Relaxed structures: I4/mcm Nb5Si3(110) on R-3m MoB2(01-12)

3 cells of Nb5Si3(110) on 5 of MoB2(01-12), with [1-1-1] along [20-2-1]; the film is strained by +4.0% and −3.3% in the plane and +0.0% along its normal. The learned potential PET-MAD placed the film on the substrate, for up to three pairs of terminations. DFT then relaxed up to 6 Å on each side of the interface, with the rest of the substrate held and the rest of the film rigid, and the same atoms of each slab alone.

The interface (100 B, 50 Mo, 60 Nb and 36 Si atoms), relaxed in r2SCAN+rVV10:
246
Lattice="3.0095 7.1818 0 -12.0379 7.1818 0 0 0 38.4" pbc="T T F"
Mo -1.508 2.584 6.522
Mo -10.536 9.766 6.522
Mo -7.527 9.766 6.522
Mo -4.517 9.766 6.522
Mo -1.508 9.766 6.522
B -6.019 4.209 6.778
B -3.01 4.209 6.778
B 0 4.209 6.778
B -9.029 11.39 6.778
B -6.019 11.39 6.778
B -10.536 7.621 7.245
B -7.526 7.621 7.245
B -4.517 7.621 7.245
B -1.507 7.621 7.245
B 1.502 7.621 7.245
B -0.002 1.176 7.505
B -7.524 4.58 7.463
B -4.515 4.58 7.463
B -1.506 4.58 7.463
B 1.504 4.58 7.463
B -9.031 8.357 7.505
B -6.021 8.357 7.505
B -3.012 8.357 7.505
B -0.002 8.357 7.505
B -7.524 11.761 7.463
Mo -9.028 6.177 8.144
Mo -6.018 6.177 8.144
Mo -3.009 6.177 8.144
Mo 0.001 6.177 8.144
Mo -9.028 13.359 8.144
Mo -3.011 3.131 8.889
Mo -0.001 3.131 8.889
Mo -9.03 10.313 8.889
Mo -6.02 10.313 8.889
Mo -3.011 10.313 8.889
B -7.525 4.821 9.306
B -4.515 4.821 9.306
B -1.506 4.821 9.306
B 1.504 4.821 9.306
B -7.525 12.002 9.306
B 0 0.981 9.444
B -9.029 8.163 9.444
B -6.019 8.163 9.444
B -3.01 8.163 9.444
B 0 8.163 9.444
B -1.507 1.801 10.101
B -10.535 8.983 10.101
B -7.525 8.983 10.101
B -4.516 8.983 10.101
B -1.507 8.983 10.101
B -6.019 5.077 10.158
B -3.01 5.077 10.158
B 0 5.077 10.158
B -9.029 12.259 10.158
B -6.019 12.259 10.158
Mo -10.533 6.81 10.62
Mo -7.523 6.81 10.62
Mo -4.513 6.81 10.62
Mo -1.504 6.81 10.62
Mo 1.505 6.81 10.62
Mo -4.514 3.754 11.399
Mo -1.505 3.754 11.399
Mo 1.505 3.754 11.399
Mo -7.524 10.936 11.399
Mo -4.514 10.936 11.399
B -1.505 1.607 11.934
B -9.028 5.476 11.865
B -6.019 5.476 11.865
B -3.01 5.476 11.865
B 0 5.476 11.865
B -10.533 8.789 11.934
B -7.524 8.789 11.934
B -4.514 8.789 11.934
B -1.505 8.789 11.934
B -9.028 12.658 11.865
B -3.01 2.422 12.626
B 0 2.422 12.626
B -9.028 9.604 12.626
B -6.019 9.604 12.626
B -3.01 9.604 12.626
B -7.524 5.735 12.695
B -4.514 5.735 12.695
B -1.505 5.735 12.695
B 1.505 5.735 12.695
B -7.524 12.917 12.695
Mo 0 0.275 13.161
Mo -9.028 7.457 13.161
Mo -6.019 7.457 13.161
Mo -3.009 7.457 13.161
Mo 0 7.457 13.161
Mo -6.023 4.401 13.945
Mo -3.008 4.396 13.946
Mo -9.043 11.589 13.929
Mo -6.019 11.585 13.925
Mo -0.005 4.405 13.959
B -7.519 6.118 14.382
B -4.511 6.115 14.402
B -1.502 6.119 14.407
B 1.491 6.127 14.405
B -9.036 9.427 14.446
B -6.014 9.42 14.445
B -7.531 13.308 14.38
B -3.005 2.229 14.462
B 0.002 2.238 14.461
B -3.021 9.423 14.459
B -4.519 3.03 15.128
B -7.52 10.208 15.09
B -1.492 3.032 15.15
B -9.011 6.359 15.225
B -6.02 6.359 15.241
B -3.001 6.377 15.232
B -10.53 10.248 15.169
B -4.518 10.242 15.168
B -9.05 13.553 15.238
B -0.003 6.373 15.284
Mo -10.525 8.086 15.621
Mo -4.534 8.09 15.646
Mo -1.486 0.889 15.726
Mo -7.509 8.065 15.67
Mo -1.521 8.078 15.712
Mo -7.513 5.053 16.445
Mo -7.536 12.221 16.377
Mo -4.497 5.036 16.459
Mo -1.514 5.045 16.495
Mo 1.488 5.053 16.499
B -7.518 10.008 16.894
B -4.585 2.833 16.985
B -1.421 2.819 17.01
B -8.977 6.666 16.986
B -6.035 6.721 16.983
B -3.013 6.731 16.977
B -0.019 6.751 17.049
B -10.534 10.055 17.016
B -4.554 10.1 17.031
B -9.044 13.85 17.024
B -3.003 3.512 17.253
B -10.5 7.08 17.526
B -8.921 10.805 17.472
B -6.167 10.879 17.581
B -4.509 7.062 17.659
B -5.938 3.747 17.775
B -0.029 3.695 17.807
B 1.526 6.924 17.944
B -1.592 7.001 17.892
B -7.508 6.806 17.988
Mo 0.1 1.457 18.144
Mo -8.97 8.647 18.067
Mo -6.077 8.692 18.069
Mo -3.122 8.726 18.127
Mo -0.006 8.724 18.115
Nb -5.542 5.811 19.203
Nb -0.2 5.767 19.223
Nb -2.846 4.286 19.321
Nb -10.133 10.994 19.341
Nb -4.762 11.161 19.331
Nb -7.335 13.021 19.308
Si -10.311 8.482 20.223
Si -4.846 8.628 20.218
Nb -2.599 7.15 20.311
Nb -7.337 10.044 20.344
Nb -0.569 2.91 20.427
Nb -7.861 7.131 20.391
Nb 2.218 7.06 20.371
Nb -2.335 10.167 20.421
Si -0.033 8.678 20.478
Si -8.657 12.09 21.348
Si -6.617 5.06 21.45
Si -4.097 5.115 21.403
Si -1.578 5.051 21.44
Si -6.092 12.177 21.414
Si 0.898 4.977 21.462
Nb -10.293 7.061 22.419
Nb -0.226 7.087 22.445
Nb -5.255 7.171 22.382
Nb -10.002 10.01 22.387
Nb -4.936 10.104 22.406
Nb -2.966 3.006 22.489
Si -0.612 1.385 22.593
Si -7.615 8.613 22.591
Si -2.592 8.607 22.587
Nb -5.432 4.008 23.515
Nb -0.402 3.971 23.523
Nb -7.801 6.042 23.519
Nb -2.782 6.043 23.527
Nb 2.247 6.006 23.5
Nb -7.44 11.174 23.5
Nb -1.853 1.394 24.961
Si -2.98 3.788 24.961
Si -10.25 6.24 24.96
Si -5.234 6.24 24.96
Si -0.218 6.24 24.96
Nb -11.374 8.635 24.96
Nb -8.875 8.576 24.961
Nb -6.358 8.634 24.96
Nb -3.859 8.576 24.961
Nb -1.342 8.634 24.96
Si -10.002 10.97 24.961
Si -4.986 10.97 24.961
Nb -5.429 3.99 26.41
Nb -0.413 3.99 26.41
Nb -7.799 6.039 26.41
Nb -2.783 6.038 26.41
Nb 2.232 6.038 26.41
Nb -7.436 11.172 26.41
Si -0.594 1.423 27.292
Si -7.616 8.605 27.292
Si -2.601 8.605 27.292
Nb -2.943 2.913 27.497
Nb -10.287 7.115 27.497
Nb -5.271 7.115 27.497
Nb -0.255 7.115 27.497
Nb -9.965 10.094 27.497
Nb -4.949 10.094 27.497
Si -4.109 5.013 28.524
Si 0.907 5.013 28.524
Si -6.115 12.194 28.524
Si -6.616 5.013 28.55
Si -1.6 5.013 28.55
Si -8.622 12.195 28.55
Nb -0.428 2.865 29.436
Nb -7.791 7.163 29.433
Nb -2.775 7.163 29.433
Nb 2.241 7.163 29.433
Nb -7.45 10.046 29.436
Nb -2.434 10.046 29.436
Si -10.127 8.607 29.661
Si -5.111 8.607 29.661
Si -0.095 8.607 29.661
Nb -2.915 3.983 30.679
Nb -5.296 6.051 30.678
Nb -0.281 6.051 30.678
Nb -9.938 11.164 30.679
Nb -4.922 11.164 30.679
Nb -7.303 13.232 30.678
Nb -1.852 1.465 31.905
Si -5.464 3.734 31.937
Si -0.449 3.734 31.937
Si -7.769 6.297 31.934
Si -2.753 6.297 31.934
Si 2.263 6.297 31.934
Nb -11.378 8.564 31.904
Nb -8.874 8.646 31.905
Nb -6.363 8.564 31.904
Nb -3.858 8.646 31.905
Nb -1.347 8.564 31.904
Si -7.471 10.916 31.937

The strained slab of I4/mcm Nb5Si3(110) alone (60 Nb and 36 Si atoms), relaxed in r2SCAN+rVV10:
96
Lattice="3.0095 7.1818 0 -12.0379 7.1818 0 0 0 25.6" pbc="T T F"
Nb -2.904 4.117 6.545
Nb -5.343 5.864 6.545
Nb -0.327 5.865 6.545
Nb -9.926 11.299 6.545
Nb -4.91 11.298 6.545
Nb -7.349 13.046 6.545
Si -10.142 8.582 7.082
Si -5.127 8.581 7.082
Si -0.11 8.582 7.082
Nb -0.404 2.902 7.574
Nb -7.841 7.078 7.573
Nb -2.826 7.078 7.574
Nb 2.19 7.079 7.574
Nb -7.427 10.084 7.574
Nb -2.41 10.084 7.574
Si -6.631 4.99 8.566
Si -4.123 4.99 8.595
Si -1.616 4.99 8.566
Si 0.892 4.991 8.594
Si -8.638 12.172 8.566
Si -6.13 12.172 8.594
Nb -2.965 2.835 9.451
Nb -10.298 7.146 9.451
Nb -5.282 7.146 9.451
Nb -0.267 7.146 9.451
Nb -9.987 10.017 9.452
Nb -4.971 10.017 9.451
Si -0.613 1.399 9.723
Si -7.635 8.581 9.723
Si -2.619 8.581 9.723
Nb -5.445 3.97 10.624
Nb -0.429 3.97 10.624
Nb -7.818 6.011 10.625
Nb -2.802 6.011 10.625
Nb 2.214 6.011 10.625
Nb -7.451 11.151 10.624
Nb -1.87 1.371 12.06
Si -2.997 3.764 12.06
Si -10.267 6.216 12.059
Si -5.252 6.216 12.059
Si -0.236 6.216 12.059
Nb -11.392 8.611 12.058
Nb -8.892 8.553 12.06
Nb -6.376 8.611 12.058
Nb -3.877 8.553 12.06
Nb -1.36 8.611 12.058
Si -10.02 10.946 12.06
Si -5.004 10.946 12.06
Nb -5.447 3.967 13.509
Nb -0.431 3.966 13.509
Nb -7.817 6.015 13.509
Nb -2.801 6.015 13.509
Nb 2.215 6.015 13.509
Nb -7.453 11.148 13.509
Si -0.612 1.4 14.391
Si -7.634 8.582 14.391
Si -2.618 8.582 14.391
Nb -2.961 2.889 14.595
Nb -10.304 7.092 14.595
Nb -5.288 7.092 14.595
Nb -0.273 7.092 14.595
Nb -9.983 10.071 14.595
Nb -4.967 10.071 14.595
Si -6.633 4.989 15.649
Si -4.127 4.989 15.623
Si -1.617 4.989 15.649
Si 0.889 4.989 15.623
Si -8.64 12.171 15.649
Si -6.133 12.171 15.623
Nb -0.445 2.841 16.535
Nb -7.808 7.14 16.532
Nb -2.792 7.14 16.532
Nb 2.223 7.14 16.532
Nb -7.467 10.023 16.535
Nb -2.452 10.023 16.535
Si -10.144 8.583 16.76
Si -5.129 8.583 16.76
Si -0.113 8.583 16.76
Nb -2.933 3.959 17.778
Nb -5.314 6.027 17.777
Nb -0.298 6.027 17.777
Nb -9.955 11.141 17.778
Nb -4.939 11.141 17.778
Nb -7.32 13.209 17.777
Nb -1.87 1.441 19.003
Si -5.482 3.711 19.036
Si -0.466 3.711 19.036
Si -7.786 6.274 19.033
Si -2.771 6.274 19.033
Si 2.245 6.274 19.033
Nb -11.396 8.541 19.002
Nb -6.38 8.541 19.002
Nb -1.365 8.541 19.002
Nb -8.892 8.623 19.003
Nb -3.876 8.623 19.003
Si -7.488 10.892 19.036

The interface (100 B, 50 Mo, 60 Nb and 36 Si atoms), relaxed in r2SCAN+rVV10:
246
Lattice="3.0095 7.1818 0 -12.0379 7.1818 0 0 0 40.32" pbc="T T F"
Mo -1.508 2.584 7.436
Mo -10.536 9.766 7.436
Mo -7.527 9.766 7.436
Mo -4.517 9.766 7.436
Mo -1.508 9.766 7.436
B -6.019 4.209 7.692
B -3.01 4.209 7.692
B 0 4.209 7.692
B -9.029 11.39 7.692
B -6.019 11.39 7.692
B -10.536 7.621 8.159
B -7.526 7.621 8.159
B -4.517 7.621 8.159
B -1.507 7.621 8.159
B 1.502 7.621 8.159
B -0.002 1.176 8.419
B -7.524 4.58 8.376
B -4.515 4.58 8.376
B -1.506 4.58 8.376
B 1.504 4.58 8.376
B -9.031 8.357 8.419
B -6.021 8.357 8.419
B -3.012 8.357 8.419
B -0.002 8.357 8.419
B -7.524 11.761 8.376
Mo -9.028 6.177 9.057
Mo -6.018 6.177 9.057
Mo -3.009 6.177 9.057
Mo 0.001 6.177 9.057
Mo -9.028 13.359 9.057
Mo -3.011 3.131 9.803
Mo -0.001 3.131 9.803
Mo -9.03 10.313 9.803
Mo -6.02 10.313 9.803
Mo -3.011 10.313 9.803
B -7.525 4.821 10.219
B -4.515 4.821 10.219
B -1.506 4.821 10.219
B 1.504 4.821 10.219
B -7.525 12.002 10.219
B 0 0.981 10.357
B -9.029 8.163 10.357
B -6.019 8.163 10.357
B -3.01 8.163 10.357
B 0 8.163 10.357
B -1.507 1.801 11.014
B -10.535 8.983 11.014
B -7.525 8.983 11.014
B -4.516 8.983 11.014
B -1.507 8.983 11.014
B -6.019 5.077 11.072
B -3.01 5.077 11.072
B 0 5.077 11.072
B -9.029 12.259 11.072
B -6.019 12.259 11.072
Mo -10.533 6.81 11.533
Mo -7.523 6.81 11.533
Mo -4.513 6.81 11.533
Mo -1.504 6.81 11.533
Mo 1.505 6.81 11.533
Mo -4.514 3.754 12.312
Mo -1.505 3.754 12.312
Mo 1.505 3.754 12.312
Mo -7.524 10.936 12.312
Mo -4.514 10.936 12.312
B -1.505 1.607 12.848
B -9.028 5.476 12.778
B -6.019 5.476 12.778
B -3.01 5.476 12.778
B 0 5.476 12.778
B -10.533 8.789 12.848
B -7.524 8.789 12.848
B -4.514 8.789 12.848
B -1.505 8.789 12.848
B -9.028 12.658 12.778
B -3.01 2.422 13.54
B 0 2.422 13.54
B -9.028 9.604 13.54
B -6.019 9.604 13.54
B -3.01 9.604 13.54
B -7.524 5.735 13.609
B -4.514 5.735 13.609
B -1.505 5.735 13.609
B 1.505 5.735 13.609
B -7.524 12.917 13.609
Mo 0 0.275 14.075
Mo -9.028 7.457 14.075
Mo -6.019 7.457 14.075
Mo -3.009 7.457 14.075
Mo 0 7.457 14.075
Mo -0.004 4.405 14.844
Mo -9.036 11.576 14.83
Mo -6.02 11.568 14.84
Mo -6.022 4.392 14.868
Mo -3.018 4.411 14.858
B -7.527 6.096 15.31
B -4.515 6.118 15.323
B -1.509 6.127 15.317
B 1.507 6.115 15.302
B -9.037 9.419 15.348
B -7.524 13.286 15.295
B -3.017 2.243 15.374
B 0.004 2.246 15.356
B -6.015 9.408 15.367
B -3.011 9.408 15.388
B -1.501 3.063 16.031
B -10.53 10.236 16.046
B -7.525 10.226 16.013
B -4.518 3.051 16.087
B -9.035 6.355 16.127
B 0.015 6.376 16.144
B -4.506 10.216 16.081
B -9.024 13.55 16.122
B -6.03 6.351 16.157
B -3.011 6.368 16.183
Mo -1.477 0.91 16.568
Mo -10.527 8.079 16.568
Mo -7.543 8.072 16.557
Mo -4.525 8.063 16.633
Mo -1.487 8.078 16.623
Mo -7.54 12.214 17.343
Mo -7.554 5.008 17.408
Mo -4.538 5.037 17.423
Mo 1.526 5.039 17.381
Mo -1.477 5.073 17.389
B -9.067 6.727 17.846
B -7.568 10.06 17.814
B -9.012 13.921 17.844
B -4.509 2.848 17.943
B -1.463 2.91 17.852
B -6.075 6.713 17.895
B 0.061 6.76 17.873
B -4.529 10.012 17.939
B -10.522 10.051 17.88
B -3.005 6.662 17.977
B -2.984 3.706 18.508
B 0.025 3.697 18.504
B -9.036 10.871 18.507
B -6.051 10.85 18.497
B -6.034 3.65 18.617
B -10.542 6.989 18.681
B -7.607 7.014 18.651
B -4.583 6.978 18.741
B -1.426 7.012 18.71
B 1.574 7.028 18.689
Mo 0.041 1.526 18.975
Mo -9.037 8.71 18.99
Mo -6.158 8.715 18.958
Mo 0.135 8.745 18.957
Mo -3.007 8.581 19.116
Nb -8.959 12.787 20.044
Nb -9.265 5.579 20.071
Nb 0.434 5.561 20.134
Nb -6.733 5.607 20.287
Nb -2.042 5.484 20.433
Si -7.71 10.43 20.374
Si -0.872 3.19 20.537
Nb -4.365 5.243 20.504
Si -10.533 7.726 20.727
Si -2.848 10.348 20.749
Si -5.161 7.694 20.798
Si -0.849 7.747 20.814
Nb -1.041 0.856 21.727
Nb -7.911 8.09 21.706
Nb -10.378 10.095 21.721
Nb -5.315 10.098 21.807
Nb -3.356 2.92 21.862
Nb -2.999 8.007 22.059
Si 1.834 5.461 22.515
Si -8.147 5.502 22.583
Si -3.15 5.438 22.844
Nb -7.834 11.237 22.882
Nb -0.79 4.026 22.977
Nb -10.49 6.878 23.043
Nb -5.845 4.038 23.103
Nb -5.531 6.901 23.131
Nb -0.469 6.871 23.121
Si -2.14 1.872 23.94
Si 0.353 1.863 23.879
Si -9.177 9.076 23.877
Si -6.692 9.096 23.903
Si -4.21 9.094 24.02
Si -1.639 9.069 23.994
Nb 2.008 6.921 24.905
Nb -8.034 6.953 24.912
Nb -10.337 11.192 24.898
Nb -5.35 11.222 24.923
Nb -3.299 3.979 24.995
Nb -3.032 6.939 25.004
Si -0.687 5.42 25.205
Si -5.68 5.454 25.235
Si -7.726 12.607 25.169
Nb -0.847 2.891 26.054
Nb -10.514 8.026 26.052
Nb -5.498 8.026 26.052
Nb -0.483 8.026 26.052
Nb -7.869 10.073 26.054
Nb -2.854 10.073 26.054
Si -1.043 0.642 27.503
Si -3.297 3.094 27.502
Nb -6.938 5.43 27.503
Nb -1.923 5.43 27.503
Nb -4.422 5.489 27.501
Nb 0.594 5.489 27.501
Si -8.065 7.824 27.503
Si -3.05 7.824 27.503
Si -10.32 10.275 27.502
Si -5.304 10.276 27.502
Nb -8.945 12.612 27.503
Nb -6.428 12.67 27.501
Nb -0.846 2.91 28.91
Nb -10.512 8.008 28.91
Nb -5.496 8.008 28.91
Nb -0.48 8.008 28.91
Nb -7.868 10.091 28.91
Nb -2.853 10.091 28.91
Si -5.681 5.458 29.796
Si -0.666 5.457 29.796
Si -7.688 12.639 29.796
Nb -3.345 4.013 30.088
Nb 1.671 4.013 30.088
Nb -8.017 6.906 30.085
Nb -3.001 6.906 30.085
Nb 2.015 6.906 30.085
Nb -5.351 11.195 30.088
Si -2.17 1.868 30.943
Si -9.192 9.05 30.943
Si -4.176 9.05 30.943
Si 0.339 1.865 30.972
Si -6.684 9.047 30.972
Si -1.668 9.047 30.972
Nb -5.877 3.954 31.955
Nb -0.862 3.954 31.955
Nb -10.495 6.96 31.953
Nb -5.479 6.96 31.953
Nb -0.463 6.96 31.953
Nb -7.884 11.136 31.955
Si -8.182 5.461 32.46
Si -3.166 5.461 32.46
Si 1.85 5.461 32.46
Nb -0.951 0.993 32.997
Nb -3.393 2.736 32.998
Nb -7.973 8.175 32.997
Nb -2.957 8.175 32.997
Nb -10.415 9.918 32.998
Nb -5.399 9.918 32.998

The strained slab of I4/mcm Nb5Si3(110) alone (60 Nb and 36 Si atoms), relaxed in r2SCAN+rVV10:
96
Lattice="3.0095 7.1818 0 -12.0379 7.1818 0 0 0 25.6" pbc="T T F"
Si -0.808 3.151 6.574
Nb -4.439 5.398 6.578
Nb 0.577 5.398 6.578
Nb -6.975 5.484 6.578
Nb -1.959 5.484 6.578
Si -10.606 7.732 6.574
Si -5.59 7.732 6.574
Si -0.574 7.732 6.574
Si -7.831 10.333 6.574
Si -2.815 10.333 6.574
Nb -6.445 12.58 6.578
Nb -8.982 12.666 6.578
Nb -1.048 0.802 7.792
Nb -3.344 2.9 7.792
Nb -8.07 7.983 7.792
Nb -3.055 7.983 7.792
Nb -10.366 10.081 7.792
Nb -5.35 10.081 7.792
Si -8.215 5.441 8.841
Si -3.199 5.441 8.84
Si 1.817 5.441 8.841
Nb -5.84 4.031 9.069
Nb -0.824 4.031 9.069
Nb -10.59 6.852 9.069
Nb -5.574 6.852 9.069
Nb -0.558 6.852 9.069
Nb -7.847 11.213 9.069
Si -2.196 1.85 9.948
Si 0.312 1.85 9.926
Si -9.218 9.032 9.948
Si -6.71 9.032 9.926
Si -4.202 9.032 9.948
Si -1.695 9.032 9.926
Nb -3.333 3.941 10.988
Nb -8.081 6.942 10.988
Nb -3.065 6.942 10.988
Nb 1.95 6.942 10.988
Nb -10.355 11.122 10.988
Nb -5.34 11.122 10.988
Si -5.707 5.441 11.238
Si -0.691 5.441 11.238
Si -7.713 12.623 11.238
Nb -0.874 2.873 12.082
Nb -10.541 8.008 12.081
Nb -5.525 8.008 12.081
Nb -0.509 8.008 12.081
Nb -7.896 10.055 12.082
Nb -2.88 10.055 12.082
Si -3.324 3.076 13.531
Nb -6.965 5.413 13.531
Nb -1.949 5.413 13.531
Nb -4.448 5.471 13.53
Nb 0.568 5.471 13.53
Si -8.092 7.806 13.532
Si -3.076 7.806 13.532
Si 1.94 7.806 13.532
Si -10.346 10.258 13.531
Si -5.33 10.258 13.531
Nb -8.971 12.595 13.531
Nb -6.454 12.653 13.53
Nb -0.873 2.892 14.939
Nb -10.538 7.99 14.939
Nb -5.522 7.99 14.939
Nb -0.507 7.99 14.939
Nb -7.895 10.074 14.939
Nb -2.879 10.074 14.939
Si -5.708 5.44 15.825
Si -0.692 5.44 15.825
Si -7.714 12.622 15.825
Nb -3.371 3.996 16.116
Nb 1.645 3.996 16.116
Nb -8.043 6.889 16.114
Nb -3.027 6.889 16.114
Nb 1.989 6.889 16.114
Nb -5.377 11.178 16.116
Si 0.312 1.848 17.001
Si -2.196 1.85 16.972
Si -9.218 9.032 16.972
Si -6.71 9.03 17.001
Si -4.203 9.032 16.972
Si -1.694 9.03 17.001
Nb -5.904 3.937 17.984
Nb -0.888 3.937 17.984
Nb -10.521 6.942 17.981
Nb -5.505 6.942 17.981
Nb -0.49 6.942 17.981
Nb -7.91 11.118 17.984
Si -8.208 5.443 18.488
Si -3.192 5.443 18.488
Si 1.823 5.443 18.488
Nb -0.977 0.975 19.026
Nb -3.419 2.718 19.026
Nb -7.999 8.157 19.026
Nb -2.984 8.157 19.026
Nb -10.442 9.9 19.026
Nb -5.426 9.9 19.026
